Relaxed point defects in P4S5 (P21)

Each is one defect in a periodic cell, named by the atoms that it adds and removes. Nearby atoms may have rearranged, and its site needn't be the most stable one. Unless it was free, the lattice is the bulk crystal's, which may come from another functional.

One S vacancy (P24S29), loosely relaxed in r2SCAN+rVV10:
53
Lattice="8.801 0 -6.1547 0 10.8898 0 10.2583 0 6.2385" pbc="T T T"
S 9.769 10.515 -4.46
S 7.023 8.961 -3.656
P 7.917 10.863 -3.418
P 7.271 5.438 -2.757
P 13.706 5.469 -2.75
S 8.178 3.542 -2.52
S 14.543 3.546 -2.501
S 4.9 1.545 -1.916
S 11.185 1.534 -1.879
S 5.404 5.101 -1.767
S 11.807 5.181 -1.798
S 8.257 6.627 -1.309
S 14.677 6.624 -1.263
S 1.879 6.714 -1.027
S 3.751 9.409 -0.837
S 10.066 9.43 -0.712
S 16.421 9.421 -0.734
P 1.405 2.877 -0.553
P 7.727 2.874 -0.552
P 4.931 0.216 -0.508
P 14.032 2.891 -0.543
P 11.262 0.234 -0.442
P 17.611 0.239 -0.439
P 0.275 9.77 -0.094
P 6.065 4.306 0.017
P 12.396 4.366 0.007
P 6.64 9.761 0.006
P 12.978 9.768 0.042
P 18.8 4.284 0.138
P 7.777 5.672 0.502
P 14.138 5.678 0.53
P 4.999 8.304 0.559
P 17.702 8.32 0.601
P 11.341 8.332 0.659
S 8.974 3.994 0.832
P 1.354 5.712 0.757
S 2.553 3.945 0.925
S 15.288 3.962 0.861
S 4.403 1.151 1.294
S 10.795 1.21 1.356
S 17.166 1.164 1.388
S 7.255 10.564 1.804
S 13.644 10.597 1.809
S 7.836 7.01 1.903
S 14.204 6.998 1.946
S 4.518 8.95 2.525
S 10.91 9.035 2.619
P 11.791 0.058 2.83
P 5.371 10.877 2.775
P 11.252 5.592 3.631
S 12.143 3.678 3.773
S 8.698 1.567 4.316
S 9.365 5.152 4.531

One S vacancy (P24S29, charge -2), loosely relaxed in r2SCAN+rVV10:
53
Lattice="8.801 0 -6.1547 0 10.8898 0 10.2583 0 6.2385" pbc="T T T"
P 8.667 4.727 -5.847
P 9.796 6.609 -5.446
S 9.758 10.537 -4.882
S 7.399 8.592 -3.795
P 8.036 10.627 -3.656
P 13.614 5.372 -2.67
P 7.125 5.461 -2.677
S 14.561 3.492 -2.457
S 8.042 3.56 -2.548
S 11.276 1.444 -1.955
S 4.829 1.578 -1.933
S 11.774 4.988 -1.639
S 5.323 5.119 -1.586
S 8.21 6.615 -1.263
S 14.605 6.561 -1.224
S 1.833 6.911 -1.219
S 15.942 9.599 -1.169
S 10.023 9.4 -0.827
S 3.692 9.5 -0.74
P 17.327 0.013 -0.635
P 7.695 2.869 -0.576
P 11.269 0.16 -0.508
P 4.905 0.303 -0.479
P 14.16 2.825 -0.488
P 6.624 9.835 -0.058
P 1.603 3.32 -0.021
P 12.91 9.629 0.032
P 12.488 4.231 0.144
P 6.073 4.276 0.145
P 18.115 7.891 0.467
P 7.797 5.632 0.55
P 14.18 5.612 0.596
P 11.188 8.289 0.632
P 4.996 8.41 0.61
S 9.021 3.949 0.775
S 15.433 3.948 0.862
S 2.959 4.326 1.093
S 10.779 1.169 1.274
S 4.507 1.254 1.318
S 16.973 0.792 1.372
S 7.371 10.616 1.689
S 13.56 10.453 1.808
S 7.868 6.935 1.979
S 14.199 6.933 2.006
S 10.723 9.014 2.557
S 4.643 9.072 2.587
P 5.569 0.095 2.803
P 11.695 10.886 2.783
P 11.213 5.493 3.66
S 12.217 3.716 4.047
S 8.866 1.578 4.387
S 9.37 5.16 4.642
P 10.358 9.651 5.824

One S vacancy (P24S29, charge -1, atomic moments summing to 0.5 μB), loosely relaxed in r2SCAN+rVV10:
53
Lattice="8.801 0 -6.1547 0 10.8898 0 10.2583 0 6.2385" pbc="T T T"
S 9.755 10.506 -4.616
S 7.123 8.852 -3.659
P 7.937 10.801 -3.539
P 7.152 5.478 -2.74
P 13.706 5.494 -2.671
S 7.991 3.547 -2.567
S 14.545 3.568 -2.448
S 11.186 1.531 -1.88
S 4.775 1.579 -1.87
S 5.312 5.194 -1.683
S 11.795 5.183 -1.747
S 8.222 6.635 -1.321
S 14.678 6.62 -1.172
S 16.216 9.554 -1.152
S 1.881 6.654 -1.063
S 10.094 9.434 -0.711
S 3.71 9.467 -0.662
P 17.502 0.096 -0.597
P 7.598 2.893 -0.591
P 1.332 2.869 -0.518
P 14.017 2.884 -0.505
P 11.298 0.236 -0.441
P 4.904 0.284 -0.438
P 6.657 9.847 -0.048
P 13.014 9.758 0.026
P 18.748 4.317 0.119
P 6.012 4.367 0.067
P 12.375 4.35 0.058
P 7.781 5.673 0.495
P 14.111 5.658 0.609
P 5.069 8.398 0.645
P 17.916 8.069 0.687
P 11.368 8.347 0.666
S 8.934 3.951 0.753
P 1.306 5.74 0.76
S 15.25 3.93 0.938
S 2.488 3.946 0.961
S 17.091 1.019 1.305
S 4.531 1.232 1.371
S 10.856 1.215 1.36
S 7.424 10.647 1.681
S 13.694 10.569 1.797
S 7.911 6.991 1.906
S 14.146 6.971 2.028
S 4.742 9.048 2.626
S 10.936 9.025 2.629
P 11.845 0.038 2.824
P 5.636 0.084 2.822
P 11.253 5.536 3.591
S 12.122 3.623 3.791
S 8.887 1.621 4.323
S 9.353 5.162 4.481
P 10.424 9.646 6.056

One S vacancy (P24S29, charge +1, atomic moments summing to 0.6 μB), loosely relaxed in r2SCAN+rVV10:
53
Lattice="8.801 0 -6.1547 0 10.8898 0 10.2583 0 6.2385" pbc="T T T"
S 6.95 1.18 -4.855
S 9.785 10.483 -4.462
S 6.999 8.965 -3.667
P 7.932 10.85 -3.422
P 7.292 5.454 -2.767
P 13.776 5.482 -2.735
S 8.15 3.54 -2.516
S 14.595 3.548 -2.483
S 4.792 1.581 -1.874
S 11.186 1.547 -1.842
S 5.416 5.149 -1.784
S 11.85 5.194 -1.841
S 8.283 6.625 -1.31
S 14.717 6.618 -1.213
S 1.954 6.582 -1.029
S 3.74 9.414 -0.803
S 16.424 9.464 -0.762
P 1.301 2.935 -0.704
S 10.056 9.453 -0.67
P 7.678 2.87 -0.552
P 4.902 0.233 -0.478
P 14.033 2.877 -0.545
P 11.279 0.24 -0.413
P 17.648 0.242 -0.434
P 0.279 9.737 -0.092
P 18.657 4.231 0.04
P 6.047 4.343 0.006
P 12.39 4.355 -0.03
P 6.649 9.796 -0.025
P 12.989 9.756 0.039
P 7.788 5.674 0.5
P 14.117 5.662 0.556
P 5.033 8.323 0.56
P 17.666 8.329 0.59
P 1.301 5.527 0.671
P 11.346 8.33 0.662
S 8.947 3.967 0.825
S 2.475 3.764 0.888
S 15.246 3.938 0.913
S 4.424 1.155 1.34
S 10.837 1.203 1.403
S 7.284 10.581 1.773
S 13.685 10.56 1.807
S 7.872 7.01 1.902
S 14.143 6.977 1.982
S 4.571 8.941 2.537
S 10.935 9.007 2.639
P 11.843 0.016 2.842
P 5.42 10.866 2.79
P 11.248 5.623 3.563
S 12.179 3.705 3.687
S 8.81 1.59 4.32
S 9.347 5.191 4.45

One S vacancy (P24S29, charge +2), loosely relaxed in r2SCAN+rVV10:
53
Lattice="8.801 0 -6.1547 0 10.8898 0 10.2583 0 6.2385" pbc="T T T"
S 7.259 1.345 -4.781
S 9.853 10.274 -4.159
S 6.815 9.212 -3.491
P 8.034 0.046 -3.219
P 7.439 5.487 -2.812
P 14.115 5.362 -2.728
S 8.205 3.544 -2.481
S 14.832 3.406 -2.323
S 12.076 5.132 -2.106
S 11.19 1.482 -1.893
S 4.917 1.563 -1.933
S 5.5 5.298 -1.937
S 8.425 6.641 -1.35
S 14.858 6.495 -1.095
S 2.201 6.141 -0.875
S 3.782 9.44 -0.792
S 16.514 9.671 -0.711
P 4.947 0.269 -0.484
P 13.943 2.781 -0.497
P 7.57 2.956 -0.527
S 10.036 9.472 -0.547
P 11.35 0.191 -0.447
P 17.919 0.164 -0.167
P 12.312 4.331 -0.221
P 5.988 4.524 -0.092
P 18.253 4.716 -0.029
P 13.029 9.645 -0.027
P 6.685 9.839 0.041
P 0.366 9.518 0.208
S 1.665 2.849 0.304
P 7.783 5.777 0.459
P 14.016 5.564 0.591
P 5.068 8.352 0.587
P 1.338 5.003 0.67
P 11.358 8.318 0.739
P 17.473 8.425 0.846
S 8.821 4.019 0.891
S 14.968 3.785 1.138
S 4.42 1.219 1.318
S 11.093 1.244 1.352
S 13.868 10.47 1.674
S 7.906 7.176 1.799
S 7.271 10.653 1.849
S 13.977 6.919 1.983
S 4.574 8.983 2.554
S 11.084 9.099 2.714
P 5.373 0.043 2.8
P 12.119 0.051 2.788
S 11.316 3.798 3.297
P 11.224 5.927 3.634
S 9.413 1.475 4.362
S 9.295 6.039 4.557
P 10.52 3.117 5.07

One interstitial H atom (HP24S30, charge +1), loosely relaxed in r2SCAN+rVV10:
55
Lattice="8.801 0 -6.1547 0 10.8898 0 10.2583 0 6.2385" pbc="T T T"
S 6.912 1.268 -4.806
S 9.719 10.55 -4.407
S 10.232 6.91 -4.215
S 6.91 9.041 -3.651
P 7.862 0.02 -3.377
P 7.22 5.467 -2.706
P 13.677 5.477 -2.675
S 8.189 3.598 -2.524
S 14.59 3.581 -2.487
S 4.821 1.554 -1.86
S 11.203 1.533 -1.841
S 5.38 5.075 -1.695
S 11.81 5.102 -1.695
S 1.957 6.665 -1.286
S 8.189 6.681 -1.264
S 14.64 6.652 -1.196
S 3.778 9.374 -0.779
S 16.356 9.603 -0.754
P 1.352 2.854 -0.678
S 10.065 9.401 -0.729
P 7.787 2.9 -0.554
P 4.901 0.227 -0.453
P 14.149 2.881 -0.528
P 11.256 0.208 -0.428
P 17.606 0.352 -0.395
P 0.218 9.829 -0.053
P 18.753 4.29 0.03
P 6.669 9.832 0.036
P 6.103 4.283 0.069
P 12.468 4.276 0.077
P 12.963 9.743 0.069
P 1.461 5.55 0.374
P 7.786 5.685 0.543
P 14.149 5.662 0.588
P 5.089 8.313 0.598
P 17.574 8.432 0.593
P 11.319 8.308 0.665
S 2.656 3.931 0.758
S 9.037 4.033 0.812
S 15.377 3.993 0.88
H 2.293 7.781 1.336
S 4.338 1.136 1.35
S 10.751 1.162 1.372
S 7.255 10.644 1.837
S 13.627 10.564 1.841
S 7.852 7.011 1.956
S 14.168 6.969 2.021
S 4.587 8.935 2.568
S 10.863 8.986 2.631
P 5.364 0.008 2.816
P 11.758 0.006 2.833
P 11.19 5.508 3.444
S 12.075 3.596 3.633
S 8.795 1.724 4.384
S 9.328 5.213 4.439

One interstitial H atom (HP24S30, charge -1), loosely relaxed in r2SCAN+rVV10:
55
Lattice="8.801 0 -6.1547 0 10.8898 0 10.2583 0 6.2385" pbc="T T T"
S 9.807 10.387 -4.389
S 10.274 6.915 -4.187
P 7.955 0.079 -3.511
S 6.984 9.08 -3.466
P 7.406 5.382 -2.84
P 13.368 5.45 -2.771
S 8.318 3.491 -2.598
S 14.238 3.529 -2.558
S 5.068 1.46 -1.929
S 11.175 1.463 -1.88
S 5.507 5.003 -1.933
S 11.606 5.161 -1.582
S 14.525 6.61 -1.384
S 8.261 6.587 -1.317
S 2.551 6.402 -1.095
S 3.776 9.428 -0.828
P 7.8 2.805 -0.659
S 10.151 9.323 -0.685
S 16.525 9.118 -0.607
P 17.853 10.766 -0.623
P 5.037 0.164 -0.488
P 13.966 2.918 -0.548
P 11.282 0.177 -0.439
P 6.075 4.18 -0.128
P 18.797 4.714 0.06
P 0.325 9.337 0.119
P 6.679 9.628 0.084
P 13.049 9.789 0.072
P 12.403 4.398 0.153
P 7.725 5.585 0.435
P 14.186 5.708 0.464
P 4.931 8.284 0.614
S 15.371 3.999 0.7
P 1.716 5.434 0.678
P 11.464 8.307 0.715
S 8.988 3.956 0.758
P 17.659 8.093 0.945
S 17.349 1.076 1.072
S 2.693 3.826 1.227
S 4.534 1.169 1.284
S 10.768 1.162 1.351
S 13.691 10.663 1.825
S 7.694 6.877 1.883
S 14.393 7.052 1.852
S 7.286 10.426 1.892
S 4.433 8.991 2.555
S 11.023 9.005 2.675
P 11.817 0.068 2.829
P 5.395 10.861 2.793
S 11.819 3.679 3.592
P 11.548 5.794 3.608
H 8.53 3.921 3.776
S 8.71 2.607 4.089
S 9.661 5.987 4.59
P 10.577 2.876 5.122

One interstitial H atom (HP24S30, atomic moments summing to 0.6 μB), loosely relaxed in r2SCAN+rVV10:
55
Lattice="8.801 0 -6.1547 0 10.8898 0 10.2583 0 6.2385" pbc="T T T"
P 9.814 5.596 -5.52
S 9.701 10.785 -4.397
S 10.856 7.188 -4.32
S 7.107 8.962 -3.596
P 7.791 0.074 -3.437
H 9.985 7.158 -3.272
P 7.144 5.493 -2.816
S 8.024 3.579 -2.664
P 13.642 5.431 -2.705
S 14.542 3.534 -2.455
S 4.822 1.551 -1.94
S 11.264 1.552 -1.845
S 5.312 5.165 -1.757
S 11.773 5.084 -1.712
S 8.182 6.638 -1.362
S 14.595 6.627 -1.238
S 3.749 9.42 -0.759
S 10.145 9.41 -0.76
P 1.491 2.848 -0.682
P 7.636 2.879 -0.692
S 16.574 9.186 -0.745
P 17.586 0.11 -0.47
P 4.929 0.241 -0.514
P 14.09 2.876 -0.486
P 11.324 0.22 -0.44
P 18.625 3.893 -0.164
P 6.671 9.801 -0.072
P 6.025 4.323 -0.016
P 0.353 9.855 0.001
P 12.421 4.3 0.084
P 13.048 9.771 0.066
P 7.772 5.647 0.451
P 14.12 5.678 0.571
P 11.409 8.309 0.629
P 5.07 8.36 0.601
S 8.964 3.945 0.656
P 17.903 8.286 0.705
S 2.42 4.03 0.877
S 15.332 4.007 0.892
S 16.944 1.059 1.291
S 4.496 1.227 1.284
S 10.81 1.169 1.359
S 7.392 10.634 1.671
S 7.891 6.955 1.872
S 13.663 10.576 1.86
S 14.173 7.01 1.978
S 10.919 8.963 2.589
S 4.685 9.068 2.573
P 5.558 0.091 2.731
P 11.777 10.881 2.83
P 11.156 5.472 3.489
S 12.279 3.683 3.686
S 8.662 1.365 4.221
S 9.272 4.804 4.222
S 11.82 6.66 5.108

One interstitial Na atom (NaP24S30, charge +1), loosely relaxed in r2SCAN+rVV10:
55
Lattice="8.801 0 -6.1547 0 10.8898 0 10.2583 0 6.2385" pbc="T T T"
S 9.776 10.494 -4.261
S 10.172 6.951 -4.171
S 6.968 8.965 -3.589
P 7.87 10.875 -3.383
P 13.391 5.441 -2.769
P 7.193 5.569 -2.746
S 14.254 3.509 -2.643
S 8.098 3.667 -2.588
S 4.83 1.628 -2.127
S 10.911 1.506 -1.777
S 5.339 5.19 -1.747
S 11.596 5.129 -1.644
S 14.5 6.587 -1.374
S 1.827 6.61 -1.234
S 8.174 6.708 -1.229
S 3.86 9.341 -1.113
P 4.819 0.282 -0.74
P 7.663 2.925 -0.65
P 13.935 2.853 -0.657
S 16.556 9.27 -0.691
P 1.395 2.859 -0.548
S 10.1 9.314 -0.466
P 17.775 0.064 -0.398
P 11.24 0.191 -0.397
P 13.094 9.843 -0.159
P 6.62 10.039 -0.115
P 6.009 4.327 0.005
P 18.749 4.232 0.124
P 12.373 4.314 0.081
P 0.397 9.612 0.119
P 14.151 5.621 0.448
P 5.118 8.413 0.39
P 7.724 5.664 0.516
S 15.321 3.898 0.642
P 1.355 5.632 0.56
P 11.671 8.269 0.612
S 8.931 3.977 0.766
P 17.796 8.175 0.767
S 2.599 3.99 0.866
S 4.038 1.153 1.016
S 17.229 1.128 1.306
S 10.936 1.103 1.461
S 13.924 10.679 1.531
S 6.996 0.116 1.676
S 14.368 6.945 1.847
S 7.74 6.891 2.035
S 4.471 9.011 2.329
P 5.027 0.141 2.578
S 11.519 8.895 2.648
Na 8.843 9.39 2.733
P 12.205 0.019 2.766
P 11.148 5.426 3.515
S 12.104 3.556 3.736
S 8.979 1.265 4.229
S 9.282 5.013 4.49

One interstitial Na atom (NaP24S30, atomic moments summing to 0.5 μB), loosely relaxed in r2SCAN+rVV10:
55
Lattice="8.801 0 -6.1547 0 10.8898 0 10.2583 0 6.2385" pbc="T T T"
S 9.731 10.479 -4.255
S 10.214 6.933 -4.189
S 6.918 8.962 -3.557
P 7.83 10.87 -3.366
P 13.495 5.491 -2.759
P 7.196 5.612 -2.709
S 14.359 3.564 -2.617
S 8.082 3.697 -2.641
S 4.875 1.699 -2.03
S 10.976 1.562 -1.83
S 11.678 5.144 -1.68
S 5.362 5.239 -1.679
S 3.557 9.506 -1.469
S 14.551 6.614 -1.306
S 8.24 6.689 -1.193
P 4.646 0.169 -0.821
P 7.671 2.895 -0.719
P 13.998 2.854 -0.652
S 16.512 9.253 -0.663
P 1.487 2.853 -0.577
S 10.022 9.414 -0.527
P 17.746 0.034 -0.39
P 11.21 0.27 -0.403
P 6.431 9.922 -0.196
P 13.023 9.872 -0.157
P 6.068 4.307 0.024
P 18.819 4.182 0.132
P 12.404 4.297 0.054
P 0.366 9.575 0.133
P 1.401 5.622 0.531
P 7.821 5.601 0.537
P 14.149 5.621 0.496
P 5.154 8.318 0.641
P 11.53 8.347 0.602
S 9 3.894 0.701
S 15.335 3.907 0.699
S 2.688 4.003 0.82
P 17.749 8.17 0.804
S 3.939 1.012 1.055
S 17.198 1.112 1.307
S 7.004 0.201 1.438
S 10.928 1.151 1.438
S 13.883 10.642 1.54
S 14.288 6.919 1.926
S 7.961 6.76 2.1
P 5.157 0.232 2.556
S 11.374 8.944 2.638
S 4.755 9.052 2.574
Na 8.68 9.431 2.693
P 12.207 0.026 2.844
P 11.124 5.404 3.508
S 12.137 3.561 3.7
S 8.946 1.207 4.214
S 9.284 4.948 4.522
S 12.056 6.621 4.972

One interstitial Na atom (NaP24S30, charge -1), loosely relaxed in r2SCAN+rVV10:
55
Lattice="8.801 0 -6.1547 0 10.8898 0 10.2583 0 6.2385" pbc="T T T"
P 9.103 9.532 -5.89
S 10.131 6.873 -4.22
S 9.628 10.368 -4.071
S 6.681 9.035 -3.575
P 7.698 10.877 -3.311
P 7.019 5.489 -2.788
S 8.145 3.674 -2.674
S 14.27 3.864 -2.709
P 13.502 5.847 -2.499
S 4.796 1.453 -2.072
S 11.735 2.067 -1.815
S 5.291 4.925 -1.666
S 11.773 5.484 -1.332
S 8.014 6.698 -1.318
S 14.75 6.713 -1.053
P 13.641 2.795 -0.984
S 3.779 9.269 -0.855
P 10.91 0.401 -0.762
P 1.616 2.884 -0.714
P 7.932 2.925 -0.72
S 16.499 9.399 -0.736
P 4.81 0.186 -0.618
P 17.807 0.1 -0.352
P 12.731 10.073 -0.358
P 6.622 9.917 -0.062
P 6.164 4.137 0.023
P 18.877 4.091 0.029
S 9.807 8.746 -0.025
P 12.633 4.377 0.219
P 1.372 5.611 0.461
P 7.744 5.639 0.461
S 9.15 4.102 0.641
P 5.106 8.358 0.603
S 2.758 4.077 0.707
P 14.466 5.533 0.739
P 11.665 8.388 0.731
P 17.552 8.233 0.805
S 15.757 4.059 0.996
S 4.139 1.155 1.137
S 13.664 0.283 1.157
S 10.529 1.114 1.213
S 17.227 1.18 1.335
S 7.126 0.062 1.66
S 7.594 6.742 2.07
S 14.317 6.863 2.182
P 12.068 0.431 2.529
S 4.616 9.069 2.549
Na 9.002 9.169 2.627
P 5.227 0.2 2.674
S 11.734 9.253 2.77
P 11.123 5.446 3.43
S 12.213 3.642 3.575
S 9.161 1.286 4.276
S 9.314 4.886 4.437
S 11.985 6.676 4.926

One interstitial Cl atom (ClP24S30, charge -1), loosely relaxed in r2SCAN+rVV10:
55
Lattice="8.801 0 -6.1547 0 10.8898 0 10.2583 0 6.2385" pbc="T T T"
S 9.57 10.526 -4.315
S 10.215 7.033 -4.126
S 6.761 9.008 -3.589
S 12.865 9.401 -3.59
P 7.673 0.018 -3.402
S 7.798 3.509 -2.726
P 7.112 5.501 -2.73
P 13.292 5.441 -2.589
S 14.315 3.586 -2.447
S 4.884 1.673 -1.995
S 11.082 1.502 -1.848
S 11.583 5.009 -1.406
S 5.427 5.33 -1.414
S 8.448 6.516 -1.436
S 14.394 6.677 -1.245
S 2.035 6.672 -1.143
S 3.255 9.855 -0.867
P 7.491 2.728 -0.758
S 16.396 9.332 -0.793
P 4.684 0.339 -0.574
S 10.125 9.356 -0.619
P 17.584 0.135 -0.459
P 14.08 2.887 -0.462
P 11.244 0.223 -0.406
P 1.552 2.9 -0.431
P 6.242 9.722 -0.05
P 13.066 9.918 0.023
P 18.898 4.304 0.148
P 0.172 9.647 0.069
P 6.288 4.389 0.215
S 9.17 3.551 0.341
P 12.441 4.255 0.31
P 8.305 5.428 0.337
P 1.483 5.707 0.622
P 14.129 5.695 0.59
P 17.535 8.276 0.72
P 4.594 8.402 0.741
P 11.565 8.354 0.67
S 15.422 4.058 0.782
S 2.713 4.055 0.993
S 4.476 1.463 1.21
S 17.017 1.142 1.285
S 10.764 1.129 1.422
S 9.23 6.513 1.655
S 7.069 10.498 1.691
Cl 6.219 7.22 1.762
S 13.726 10.759 1.788
S 14.287 7.006 2.008
P 5.29 0.216 2.708
S 11.136 8.985 2.662
P 11.883 0.059 2.865
P 11.425 5.462 3.589
S 12.328 3.57 3.865
S 8.817 1.443 4.271
S 9.505 5.077 4.488

One interstitial Cl atom (ClP24S30, charge +1), loosely relaxed in r2SCAN+rVV10:
55
Lattice="8.801 0 -6.1547 0 10.8898 0 10.2583 0 6.2385" pbc="T T T"
S 10.102 6.892 -4.158
S 9.577 10.467 -4.237
S 6.757 8.885 -3.712
S 13.036 8.945 -3.503
P 7.642 10.765 -3.376
P 7.181 5.688 -2.77
S 8.216 3.786 -2.666
P 13.707 5.465 -2.679
S 14.643 3.577 -2.477
S 4.868 1.585 -1.723
S 11.364 1.596 -1.733
S 11.851 5.079 -1.696
S 5.363 5.177 -1.738
S 8.104 6.906 -1.304
S 1.889 6.676 -1.215
S 14.649 6.654 -1.198
S 16.469 9.388 -0.837
S 3.648 9.454 -0.753
P 7.905 3.393 -0.681
P 1.544 2.859 -0.608
S 10.111 9.532 -0.612
P 14.229 2.864 -0.517
P 17.638 0.185 -0.415
Cl 8.092 1.474 -0.365
P 4.844 0.23 -0.329
P 11.386 0.276 -0.305
P 18.848 4.179 0.03
P 6.072 4.419 0.043
P 12.533 4.241 0.068
P 0.25 9.702 0.074
P 6.481 9.689 0.235
P 13.041 9.738 0.199
P 1.395 5.623 0.53
P 7.742 5.921 0.508
P 14.184 5.645 0.582
P 17.629 8.246 0.587
S 9.17 4.311 0.662
P 4.768 8.3 0.699
S 2.692 4.013 0.849
P 11.321 8.371 0.771
S 15.453 4.013 0.876
S 17.012 1.092 1.376
S 4.273 1.153 1.46
S 10.926 1.256 1.489
S 14.152 6.941 2.029
S 7.8 7.09 2.022
S 13.692 10.532 1.986
S 7.054 10.438 2.072
S 10.882 9.054 2.731
P 11.834 0.044 2.967
P 5.156 10.829 2.967
P 11.283 5.481 3.496
S 12.271 3.618 3.704
S 8.872 1.547 4.361
S 9.406 5.02 4.409

One interstitial Cl atom (ClP24S30, atomic moments summing to 0.6 μB), loosely relaxed in r2SCAN+rVV10:
55
Lattice="8.801 0 -6.1547 0 10.8898 0 10.2583 0 6.2385" pbc="T T T"
S 10.232 6.978 -4.181
S 9.437 10.53 -4.116
S 6.724 8.738 -3.884
P 7.401 10.668 -3.427
P 7.148 5.694 -2.745
P 13.704 5.463 -2.637
S 7.782 3.712 -2.54
S 14.617 3.569 -2.366
S 11.638 1.516 -1.788
S 4.849 1.598 -1.746
S 11.808 5.087 -1.718
S 5.258 5.643 -1.723
S 8.289 6.772 -1.324
S 1.869 6.627 -1.216
S 14.619 6.623 -1.128
S 16.672 9.284 -1.029
Cl 8.423 1.306 -0.769
S 3.787 9.436 -0.683
S 10.251 9.491 -0.681
P 17.679 0.147 -0.476
P 1.391 2.85 -0.515
P 7.304 3.186 -0.545
P 14.112 2.85 -0.428
P 4.957 0.25 -0.347
P 11.529 0.226 -0.343
P 18.757 4.248 0.117
P 12.408 4.26 0.077
P 5.806 4.865 0.095
P 0.347 9.781 0.133
P 13.154 9.691 0.227
P 6.661 9.768 0.175
P 7.728 5.906 0.505
P 17.8 8.198 0.469
P 1.378 5.643 0.567
P 14.063 5.641 0.643
S 8.745 4.078 0.749
P 11.413 8.331 0.736
P 4.99 8.377 0.775
S 2.579 3.97 0.917
S 15.297 4.004 1.013
S 16.864 0.99 1.263
S 4.445 1.228 1.427
S 10.99 1.224 1.43
S 13.976 6.983 2.037
S 8.007 7.144 1.961
S 13.745 10.498 2.033
S 7.271 10.592 1.97
S 10.909 9.037 2.681
S 4.477 9.063 2.713
P 11.858 0.022 2.937
P 5.41 0.066 2.933
P 11.219 5.428 3.521
S 12.16 3.552 3.779
S 8.926 1.544 4.336
S 9.34 5.042 4.466

One interstitial Ag atom (AgP24S30, charge +1), loosely relaxed in r2SCAN+rVV10:
55
Lattice="8.801 0 -6.1547 0 10.8898 0 10.2583 0 6.2385" pbc="T T T"
S 9.703 10.542 -4.364
S 10.139 7.05 -4.235
S 6.891 9.036 -3.63
P 7.821 0.034 -3.417
P 7.127 5.454 -2.838
P 13.877 5.517 -2.783
S 7.932 3.505 -2.642
S 14.469 3.511 -2.453
S 4.761 1.531 -1.895
S 11.101 1.605 -1.888
S 11.908 5.455 -1.918
S 5.282 5.198 -1.784
S 8.217 6.576 -1.396
S 14.887 6.607 -1.272
S 1.872 6.597 -1.24
S 3.711 9.386 -0.777
S 16.421 9.451 -0.769
P 7.466 2.798 -0.696
S 10.002 9.546 -0.601
P 4.875 0.208 -0.476
P 17.663 0.211 -0.457
P 13.838 2.964 -0.502
P 11.26 0.337 -0.433
P 1.345 2.834 -0.444
P 12.345 4.656 -0.08
P 5.926 4.327 -0.023
P 0.266 9.713 0.01
P 6.615 9.771 -0.032
P 12.992 9.834 0.007
P 18.717 4.257 0.155
P 7.747 5.58 0.374
P 14.192 5.766 0.516
P 1.331 5.661 0.577
P 4.997 8.308 0.593
S 8.845 3.843 0.664
P 17.622 8.333 0.659
P 11.299 8.533 0.76
S 15.143 3.949 0.937
S 2.527 3.987 0.959
S 4.405 1.159 1.333
S 17.157 1.207 1.315
S 10.898 1.35 1.364
Ag 10.747 6.18 1.357
S 7.294 10.569 1.744
S 13.734 10.67 1.739
S 8.094 6.887 1.8
S 14.23 7.097 1.92
S 4.569 8.966 2.563
S 10.991 9.216 2.732
P 11.935 0.221 2.829
P 5.439 10.888 2.775
P 11.186 5.343 3.617
S 12.126 3.49 3.828
S 8.88 1.516 4.264
S 9.292 5.03 4.5

One interstitial Ag atom (AgP24S30, charge -1), loosely relaxed in r2SCAN+rVV10:
55
Lattice="8.801 0 -6.1547 0 10.8898 0 10.2583 0 6.2385" pbc="T T T"
S 9.693 10.52 -4.313
S 10.165 6.888 -4.171
S 6.872 9.032 -3.611
P 7.803 0.025 -3.39
P 6.905 5.433 -2.789
S 8.006 3.597 -2.671
S 14.49 3.84 -2.529
P 13.574 5.767 -2.488
S 4.732 1.449 -1.977
S 11.93 2.048 -1.809
S 5.176 4.898 -1.648
S 11.806 5.384 -1.387
S 1.801 6.644 -1.251
S 7.925 6.593 -1.293
S 14.718 6.733 -1.009
P 11.083 0.361 -0.853
P 13.761 2.772 -0.837
S 3.73 9.302 -0.759
P 7.765 2.809 -0.736
P 1.459 2.865 -0.651
S 16.436 9.421 -0.747
S 10.082 8.596 -0.62
P 4.841 0.169 -0.536
P 17.66 0.194 -0.435
P 12.897 10.082 -0.288
P 6.642 9.817 -0.097
P 6.026 4.059 0.025
P 0.276 9.707 0.044
P 18.794 4.174 0.089
P 12.622 4.369 0.248
P 7.657 5.507 0.45
P 1.361 5.615 0.524
P 11.767 8.306 0.527
S 9.022 3.949 0.637
P 5.088 8.307 0.61
P 17.631 8.313 0.693
S 2.649 3.987 0.784
P 14.417 5.59 0.797
S 10.453 1.086 1.059
S 15.7 4.114 1.12
S 4.334 1.138 1.267
S 17.149 1.19 1.335
S 13.549 0.149 1.449
Ag 8.834 8.666 1.573
S 7.287 10.764 1.64
S 7.594 6.619 2.089
S 14.284 6.946 2.213
P 11.741 0.268 2.539
S 4.69 9.003 2.583
S 11.284 9.087 2.557
P 5.428 0.084 2.741
P 11.127 5.464 3.493
S 12.106 3.593 3.634
S 8.853 1.472 4.266
S 9.288 5.005 4.492
